Relaxed structures from a DFT study of Se on Nb's site at the top of the slip by 1/2[1-11] on (110) in Nb (Im-3m)

They can include metastable forms and reference structures, such as a clean host or a free molecule. Learned potentials proposed many of the starting structures, and made any amorphous part.

A guest at one site (Nb107Se), relaxed in r2SCAN with the slip held:
108
Lattice="7.6295 -5.3949 0 1.9074 10.7897 0 -1.4305 0 21.1812" pbc="T T T"
Nb 5.718 -4.045 1.074
Nb 1.919 -1.353 1.074
Nb 4.773 -1.351 1.079
Nb 7.623 -1.349 1.091
Nb 0.956 1.346 1.071
Nb 3.816 1.343 1.088
Nb 6.674 1.351 1.101
Nb 2.853 4.048 1.097
Nb 8.586 4.045 1.077
Nb 5.714 4.054 1.093
Nb 1.913 6.745 1.098
Nb 4.769 6.747 1.087
Nb 3.821 -2.701 3.431
Nb 6.694 -2.71 3.437
Nb 0.006 -0.002 3.411
Nb 2.867 -0.003 3.431
Nb 1.922 2.718 3.4
Nb 4.763 2.701 3.436
Nb 7.607 2.681 3.399
Nb 0.947 5.398 3.445
Nb 6.673 5.396 3.428
Nb 2.853 8.101 3.435
Nb 5.727 -0.02 3.453
Nb 3.803 5.416 3.453
Nb 5.727 -4.039 5.731
Nb 1.915 -1.36 5.731
Nb 1.004 1.346 5.718
Nb 8.54 4.044 5.704
Nb 4.792 -1.364 5.777
Nb 7.649 -1.366 5.777
Nb 3.839 1.34 5.754
Nb 6.676 1.345 5.774
Nb 2.849 4.057 5.771
Nb 5.689 4.059 5.753
Nb 1.883 6.761 5.775
Nb 4.75 6.757 5.782
Se -0.009 -0.023 7.881
Nb 6.678 5.416 8.049
Nb 6.754 -2.795 8.111
Nb 3.823 -2.702 8.088
Nb 2.86 -0.026 8.055
Nb 5.749 -0.035 8.141
Nb 1.956 2.708 8.115
Nb 4.764 2.709 8.096
Nb 7.587 2.702 8.109
Nb 0.946 5.401 8.145
Nb 3.776 5.442 8.136
Nb 2.8 8.176 8.102
Nb 1.371 0.004 10.443
Nb 8.147 5.413 10.446
Nb 4.272 8.072 10.55
Nb 5.258 -2.662 10.557
Nb 4.228 0.003 10.576
Nb 7.131 0.03 10.631
Nb 3.35 2.69 10.625
Nb 6.197 2.691 10.621
Nb 0.479 2.797 10.627
Nb 2.42 5.35 10.629
Nb 5.312 5.387 10.572
Nb 1.428 7.99 10.617
Nb 3.314 -1.345 12.9
Nb 6.179 -1.344 12.936
Nb -0.491 1.338 12.871
Nb 2.37 1.338 12.922
Nb 1.432 4.044 12.946
Nb 4.315 4.042 12.949
Nb 7.165 4.054 12.918
Nb 0.485 6.742 12.947
Nb 3.358 6.742 12.935
Nb 6.214 6.746 12.903
Nb 2.388 9.452 12.865
Nb 5.233 1.35 12.951
Nb 5.238 -2.7 15.228
Nb 1.419 0.007 15.224
Nb 4.279 0.006 15.244
Nb 0.472 2.696 15.238
Nb 5.259 5.394 15.241
Nb 8.112 5.391 15.22
Nb 1.436 8.092 15.238
Nb 4.287 8.099 15.226
Nb 7.147 -0.003 15.262
Nb 3.345 2.697 15.268
Nb 6.205 2.696 15.264
Nb 2.392 5.389 15.264
Nb 3.333 -1.343 17.574
Nb 6.19 -1.345 17.589
Nb -0.478 1.351 17.575
Nb 2.38 1.358 17.589
Nb 5.244 1.352 17.609
Nb 1.424 4.047 17.601
Nb 4.296 4.046 17.608
Nb 7.162 4.037 17.588
Nb 0.481 6.736 17.602
Nb 3.341 6.739 17.59
Nb 6.202 6.739 17.577
Nb 2.388 9.441 17.573
Nb 5.244 -2.7 19.911
Nb 1.43 0.004 19.913
Nb 4.286 -0.001 19.935
Nb 7.148 0.001 19.937
Nb 0.47 2.7 19.927
Nb 3.334 2.699 19.943
Nb 6.203 2.696 19.938
Nb 2.385 5.398 19.944
Nb 5.25 5.39 19.926
Nb 8.109 5.391 19.911
Nb 1.437 8.092 19.923
Nb 4.296 8.092 19.915

A guest at one site (Nb107Se), relaxed in r2SCAN with the slip held:
108
Lattice="7.6295 -5.3949 0 1.9074 10.7897 0 -1.4305 0 21.1812" pbc="T T T"
Nb 5.731 -4.05 1.1
Nb 4.767 -1.35 1.084
Nb 7.628 -1.352 1.088
Nb 1.909 -1.345 1.098
Nb 0.956 1.349 1.09
Nb 6.668 1.344 1.087
Nb 3.804 1.351 1.092
Nb 5.721 4.049 1.086
Nb 8.576 4.027 1.062
Nb 2.869 4.065 1.054
Nb 1.908 6.743 1.078
Nb 4.775 6.749 1.093
Nb 3.817 -2.695 3.445
Nb 6.68 -2.706 3.431
Nb -0.007 -0.025 3.401
Nb 2.858 0.011 3.433
Nb 5.716 -0.006 3.438
Nb 1.917 2.725 3.387
Nb 4.766 2.697 3.423
Nb 7.638 2.703 3.428
Nb 0.947 5.393 3.417
Nb 3.805 5.389 3.427
Nb 6.679 5.392 3.431
Nb 2.866 8.097 3.425
Se 0.967 1.371 5.609
Nb 4.769 -1.348 5.75
Nb 6.696 1.367 5.743
Nb 2.845 4.029 5.741
Nb 5.719 4.045 5.736
Nb 8.589 4.049 5.748
Nb 1.91 6.739 5.743
Nb 4.748 6.722 5.746
Nb 5.708 -4.045 5.758
Nb 7.601 -1.356 5.753
Nb 1.929 -1.338 5.755
Nb 3.833 1.344 5.752
Nb 3.815 -2.708 8.073
Nb 6.634 -2.684 8.12
Nb 0.026 -0.015 8.064
Nb 2.905 -0.021 8.118
Nb 5.726 0.015 8.073
Nb 1.883 2.703 8.077
Nb 4.764 2.701 8.081
Nb 7.644 2.714 8.077
Nb 0.942 5.378 8.089
Nb 3.798 5.384 8.075
Nb 6.678 5.4 8.081
Nb 2.87 8.107 8.086
Nb 5.249 -2.698 10.595
Nb 1.398 -0.012 10.559
Nb 4.281 0.004 10.591
Nb 7.145 0.005 10.587
Nb 0.499 2.717 10.566
Nb 3.346 2.703 10.589
Nb 6.2 2.692 10.581
Nb 2.384 5.39 10.583
Nb 5.254 5.39 10.58
Nb 8.104 5.394 10.586
Nb 1.434 8.092 10.582
Nb 4.298 8.085 10.584
Nb 3.333 -1.349 12.929
Nb 6.197 -1.343 12.932
Nb 2.37 1.344 12.933
Nb -0.47 1.353 12.933
Nb 5.232 1.352 12.929
Nb 7.155 4.041 12.931
Nb 1.432 4.05 12.928
Nb 4.293 4.051 12.931
Nb 0.478 6.743 12.927
Nb 3.345 6.74 12.927
Nb 6.213 6.743 12.933
Nb 2.384 9.434 12.931
Nb 1.429 -0.003 15.25
Nb 4.281 0.004 15.247
Nb 7.145 0.006 15.24
Nb 0.474 2.702 15.248
Nb 3.334 2.703 15.248
Nb 2.386 5.395 15.244
Nb 8.114 5.389 15.25
Nb 1.433 8.085 15.249
Nb 4.297 8.088 15.244
Nb 5.249 -2.696 15.25
Nb 6.197 2.699 15.25
Nb 5.253 5.392 15.251
Nb 3.34 -1.348 17.595
Nb 6.197 -1.348 17.585
Nb -0.478 1.344 17.595
Nb 5.236 1.347 17.591
Nb 2.378 1.354 17.589
Nb 7.156 4.04 17.595
Nb 1.427 4.053 17.588
Nb 4.291 4.05 17.595
Nb 0.475 6.741 17.586
Nb 3.346 6.747 17.594
Nb 6.206 6.742 17.594
Nb 2.389 9.435 17.593
Nb 5.246 -2.698 19.931
Nb 1.433 0 19.93
Nb 4.286 0.002 19.927
Nb 7.142 -0.002 19.923
Nb 0.478 2.701 19.923
Nb 3.337 2.698 19.929
Nb 6.198 2.698 19.929
Nb 2.384 5.395 19.93
Nb 5.25 5.401 19.934
Nb 8.11 5.388 19.93
Nb 1.434 8.087 19.931
Nb 4.295 8.094 19.934

A guest at one site (Nb107Se), relaxed in r2SCAN with the slip held:
108
Lattice="7.6295 -5.3949 0 1.9074 10.7897 0 -1.4305 0 21.1812" pbc="T T T"
Nb 5.724 -4.041 1.076
Nb 1.91 -1.357 1.075
Nb 4.766 -1.35 1.1
Nb 7.627 -1.352 1.085
Nb 3.807 1.343 1.086
Nb 0.961 1.352 1.077
Nb 6.68 1.361 1.086
Nb 2.852 4.037 1.085
Nb 8.581 4.041 1.079
Nb 5.727 4.053 1.09
Nb 1.908 6.747 1.087
Nb 4.77 6.745 1.102
Nb 3.813 -2.698 3.419
Nb 6.68 -2.695 3.42
Se -0.008 -0.009 3.394
Nb 2.856 0 3.418
Nb 5.736 0.016 3.419
Nb 1.918 2.706 3.42
Nb 4.772 2.696 3.424
Nb 7.624 2.695 3.423
Nb 0.956 5.396 3.425
Nb 3.802 5.379 3.421
Nb 6.676 5.397 3.424
Nb 2.859 8.09 3.425
Nb 5.716 -4.039 5.742
Nb 1.911 -1.354 5.748
Nb 7.639 -1.362 5.737
Nb 4.781 -1.35 5.713
Nb 0.956 1.343 5.73
Nb 3.814 1.341 5.732
Nb 6.684 1.36 5.734
Nb 2.856 4.032 5.736
Nb 5.724 4.053 5.736
Nb 8.576 4.055 5.742
Nb 4.758 6.746 5.717
Nb 1.899 6.755 5.742
Nb 3.816 -2.698 8.072
Nb 6.698 -2.7 8.072
Nb 0.001 0.002 8.069
Nb 2.857 -0.021 8.064
Nb 5.727 -0.009 8.072
Nb 1.929 2.688 8.101
Nb 4.769 2.695 8.082
Nb 7.606 2.71 8.103
Nb 0.952 5.397 8.085
Nb 3.813 5.402 8.073
Nb 6.681 5.415 8.065
Nb 2.836 8.093 8.074
Nb 5.241 -2.696 10.575
Nb 1.424 0.008 10.583
Nb 4.284 0.006 10.575
Nb 7.149 -0.006 10.585
Nb 0.47 2.699 10.589
Nb 3.341 2.704 10.592
Nb 6.202 2.688 10.59
Nb 2.391 5.395 10.584
Nb 5.254 5.394 10.575
Nb 8.108 5.389 10.582
Nb 1.437 8.087 10.593
Nb 4.291 8.097 10.573
Nb 3.333 -1.345 12.928
Nb 6.19 -1.344 12.93
Nb 5.244 1.349 12.928
Nb -0.484 1.352 12.932
Nb 2.378 1.352 12.93
Nb 1.43 4.047 12.934
Nb 4.295 4.047 12.93
Nb 7.16 4.042 12.934
Nb 0.483 6.737 12.935
Nb 3.346 6.74 12.929
Nb 6.198 6.743 12.927
Nb 2.388 9.438 12.931
Nb 5.241 -2.693 15.245
Nb 1.422 0.004 15.244
Nb 4.284 0.004 15.248
Nb 7.152 0.002 15.25
Nb 0.472 2.707 15.247
Nb 3.337 2.699 15.248
Nb 5.253 5.389 15.248
Nb 8.104 5.393 15.248
Nb 1.436 8.087 15.25
Nb 4.294 8.09 15.248
Nb 6.203 2.691 15.251
Nb 2.392 5.391 15.256
Nb 3.337 -1.348 17.591
Nb 6.19 -1.347 17.598
Nb 2.381 1.343 17.595
Nb -0.476 1.352 17.589
Nb 5.243 1.354 17.602
Nb 1.426 4.041 17.605
Nb 7.155 4.044 17.597
Nb 4.293 4.053 17.599
Nb 0.483 6.743 17.601
Nb 3.343 6.741 17.594
Nb 6.2 6.746 17.598
Nb 2.388 9.436 17.597
Nb 5.254 -2.701 19.94
Nb 1.422 0.002 19.938
Nb 4.282 -0.002 19.94
Nb 7.147 0.003 19.932
Nb 0.483 2.707 19.911
Nb 3.335 2.7 19.928
Nb 6.19 2.69 19.912
Nb 2.388 5.398 19.944
Nb 5.258 5.391 19.944
Nb 8.112 5.395 19.942
Nb 1.426 8.093 19.943
Nb 4.295 8.088 19.929

A guest at one site (Nb107Se), relaxed in r2SCAN with the slip held:
108
Lattice="7.6295 -5.3949 0 1.9074 10.7897 0 -1.4305 0 21.1812" pbc="T T T"
Nb 5.717 -4.036 1.078
Nb 1.903 -1.355 1.077
Nb 4.769 -1.348 1.08
Nb 7.633 -1.343 1.072
Nb 3.821 1.34 1.073
Se 0.956 1.354 1.11
Nb 6.692 1.365 1.079
Nb 2.867 4.049 1.08
Nb 5.723 4.046 1.078
Nb 8.576 4.041 1.082
Nb 1.906 6.741 1.078
Nb 4.752 6.727 1.079
Nb 3.814 -2.693 3.403
Nb 6.672 -2.694 3.422
Nb -0.01 -0.005 3.423
Nb 2.862 -0.003 3.42
Nb 5.724 -0.002 3.4
Nb 1.914 2.699 3.426
Nb 4.767 2.693 3.415
Nb 7.636 2.706 3.417
Nb 0.952 5.388 3.416
Nb 3.81 5.386 3.416
Nb 6.68 5.402 3.417
Nb 2.862 8.097 3.417
Nb 5.731 -4.05 5.729
Nb 7.63 -1.355 5.725
Nb 1.905 -1.344 5.727
Nb 4.767 -1.349 5.739
Nb 0.951 1.349 5.723
Nb 6.671 1.344 5.725
Nb 3.808 1.355 5.724
Nb 5.723 4.047 5.736
Nb 1.908 6.742 5.734
Nb 4.775 6.746 5.726
Nb 8.579 4.038 5.755
Nb 2.866 4.055 5.753
Nb 3.818 -2.696 8.086
Nb 6.678 -2.7 8.082
Nb 0.005 -0.01 8.083
Nb 2.861 0.002 8.078
Nb 5.713 -0.001 8.085
Nb 1.906 2.707 8.084
Nb 4.768 2.699 8.081
Nb 7.631 2.703 8.075
Nb 0.94 5.402 8.078
Nb 3.814 5.391 8.078
Nb 6.677 5.393 8.083
Nb 2.872 8.085 8.079
Nb 5.245 -2.695 10.587
Nb 1.43 0.003 10.586
Nb 4.283 -0.001 10.589
Nb 7.149 0.001 10.585
Nb 0.473 2.705 10.587
Nb 3.339 2.7 10.586
Nb 6.199 2.694 10.584
Nb 2.386 5.395 10.58
Nb 5.252 5.391 10.585
Nb 8.113 5.394 10.589
Nb 1.431 8.089 10.582
Nb 4.293 8.088 10.584
Nb 3.336 -1.349 12.934
Nb 6.198 -1.349 12.933
Nb -0.477 1.349 12.938
Nb 5.238 1.348 12.933
Nb 2.378 1.353 12.93
Nb 4.293 4.049 12.93
Nb 7.156 4.038 12.933
Nb 1.43 4.053 12.928
Nb 0.476 6.741 12.929
Nb 3.344 6.746 12.933
Nb 6.205 6.74 12.931
Nb 2.385 9.44 12.932
Nb 4.288 0.004 15.246
Nb 0.477 2.702 15.25
Nb 4.295 8.089 15.248
Nb 5.246 -2.698 15.257
Nb 1.431 -0.003 15.255
Nb 7.144 0.001 15.252
Nb 3.336 2.699 15.25
Nb 6.198 2.701 15.255
Nb 2.383 5.393 15.255
Nb 5.25 5.399 15.252
Nb 8.109 5.389 15.253
Nb 1.434 8.087 15.254
Nb 6.206 -1.352 17.606
Nb 3.341 -1.35 17.589
Nb -0.472 1.346 17.613
Nb 5.236 1.35 17.603
Nb 2.373 1.354 17.606
Nb 4.29 4.049 17.592
Nb 7.148 4.038 17.58
Nb 1.434 4.053 17.576
Nb 0.473 6.744 17.593
Nb 3.341 6.747 17.603
Nb 6.212 6.737 17.609
Nb 2.38 9.444 17.606
Nb 5.239 -2.69 19.92
Nb 1.441 -0.011 19.922
Nb 4.292 0 19.944
Nb 7.151 -0.005 19.927
Nb 0.481 2.691 19.934
Nb 3.333 2.692 19.929
Nb 6.202 2.712 19.931
Nb 2.376 5.384 19.93
Nb 5.248 5.402 19.933
Nb 8.107 5.399 19.934
Nb 1.431 8.099 19.93
Nb 4.291 8.092 19.947

A guest at one site (Nb107Se), relaxed in r2SCAN with the slip held:
108
Lattice="7.6295 -5.3949 0 1.9074 10.7897 0 -1.4305 0 21.1812" pbc="T T T"
Nb 5.722 -4.043 1.062
Nb 4.775 -1.353 1.081
Nb 7.63 -1.352 1.058
Nb 1.904 -1.346 1.074
Nb 3.816 1.347 1.077
Nb 6.675 1.342 1.075
Nb 0.947 1.355 1.079
Nb 2.857 4.041 1.076
Nb 5.713 4.031 1.076
Nb 8.585 4.051 1.076
Nb 4.772 6.749 1.077
Nb 1.918 6.757 1.076
Nb 3.808 -2.693 3.407
Nb 6.676 -2.698 3.422
Nb 0.01 -0.003 3.407
Nb 2.859 -0.001 3.403
Nb 5.712 0.003 3.405
Nb 1.913 2.695 3.407
Nb 4.773 2.706 3.435
Nb 7.63 2.696 3.423
Nb 0.95 5.392 3.41
Nb 3.816 5.395 3.42
Nb 6.681 5.398 3.412
Nb 2.858 8.084 3.434
Nb 5.722 -4.048 5.74
Nb 1.907 -1.349 5.737
Nb 4.768 -1.35 5.731
Nb 7.628 -1.348 5.738
Nb 3.813 1.35 5.736
Nb 6.675 1.343 5.734
Nb 0.951 1.351 5.733
Nb 2.858 4.046 5.734
Nb 5.722 4.043 5.732
Nb 8.584 4.05 5.736
Nb 1.91 6.746 5.733
Nb 4.775 6.745 5.736
Nb 3.815 -2.698 8.086
Nb 6.673 -2.696 8.082
Nb 0.005 -0.002 8.086
Nb 2.863 -0.001 8.084
Nb 5.72 0.005 8.083
Nb 1.904 2.697 8.083
Nb 4.767 2.698 8.083
Nb 7.628 2.699 8.085
Nb 0.951 5.396 8.081
Nb 3.815 5.393 8.086
Nb 6.681 5.395 8.085
Nb 2.862 8.088 8.084
Nb 5.248 -2.699 10.589
Nb 1.429 0.001 10.587
Nb 4.287 0.002 10.585
Nb 7.148 0 10.586
Nb 0.477 2.698 10.585
Nb 3.337 2.702 10.586
Nb 6.2 2.696 10.586
Nb 2.383 5.397 10.585
Nb 5.248 5.394 10.59
Nb 8.109 5.39 10.588
Nb 1.432 8.091 10.588
Nb 4.295 8.092 10.588
Nb 3.341 -1.351 12.938
Nb 6.199 -1.347 12.931
Nb -0.476 1.35 12.94
Nb 2.385 1.349 12.934
Nb 5.245 1.345 12.935
Nb 1.424 4.045 12.935
Nb 4.288 4.043 12.938
Nb 7.153 4.052 12.937
Nb 0.477 6.747 12.939
Nb 3.341 6.743 12.937
Nb 6.2 6.743 12.933
Nb 2.386 9.44 12.935
Nb 5.245 -2.697 15.249
Nb 3.341 2.706 15.237
Nb 6.198 2.698 15.248
Nb 1.426 8.084 15.236
Nb 1.433 0.001 15.268
Nb 4.281 0.003 15.264
Nb 7.147 -0.003 15.259
Nb 0.484 2.693 15.264
Nb 2.383 5.394 15.251
Nb 5.249 5.397 15.261
Nb 8.117 5.392 15.266
Nb 4.286 8.095 15.264
Nb 3.345 -1.355 17.592
Nb 6.199 -1.352 17.609
Nb 2.388 1.346 17.596
Nb 5.244 1.344 17.595
Nb -0.484 1.353 17.59
Nb 1.427 4.041 17.594
Nb 4.281 4.033 17.595
Nb 7.154 4.053 17.596
Nb 3.342 6.748 17.595
Nb 6.199 6.747 17.612
Nb 0.486 6.759 17.595
Nb 2.382 9.442 17.594
Nb 5.245 -2.697 19.926
Se 1.431 0 19.926
Nb 4.301 -0.003 19.923
Nb 7.168 0.017 19.924
Nb 0.475 2.705 19.926
Nb 3.341 2.699 19.926
Nb 6.199 2.697 19.926
Nb 2.384 5.395 19.926
Nb 5.23 5.377 19.928
Nb 8.097 5.397 19.929
Nb 1.427 8.091 19.926
Nb 4.293 8.085 19.926
